Relaxed crystal structures

ErPtCu4 (R3m), relaxed in r2SCAN:
{"group": "R3m", "cell": {"a": 4.883, "c": 12.874}, "sites": [["Er", "3a", 0, 0, 0], ["Pt", "3a", 0, 0, 0.3694], ["Cu", "3a", 0, 0, 0.7702], ["Cu", "9b", 0.167, 0.833, 0.2007]]}

ScNiCu2 (I4/mmm), relaxed in r2SCAN:
{"group": "I4/mmm", "cell": {"a": 3.628, "c": 8.035}, "sites": [["Sc", "2a", 0, 0, 0], ["Ni", "2b", 0, 0, 0.5], ["Cu", "4d", 0, 0.5, 0.25]]}

ScNiCu2 (R-3m), relaxed in r2SCAN:
{"group": "R-3m", "cell": {"a": 4.84, "c": 24.279}, "sites": [["Sc", "3a", 0, 0, 0], ["Sc", "6c", 0, 0, 0.1415], ["Ni", "3b", 0, 0, 0.5], ["Ni", "6c", 0, 0, 0.3331], ["Cu", "18h", 0.5007, 0.4993, 0.0826]]}

LaPd4Au2 (I4/mmm), relaxed in r2SCAN:
{"group": "I4/mmm", "cell": {"a": 6.823, "c": 5.493}, "sites": [["La", "2a", 0, 0, 0], ["Pd", "8h", 0.2994, 0.2994, 0], ["Au", "4d", 0, 0.5, 0.25]]}
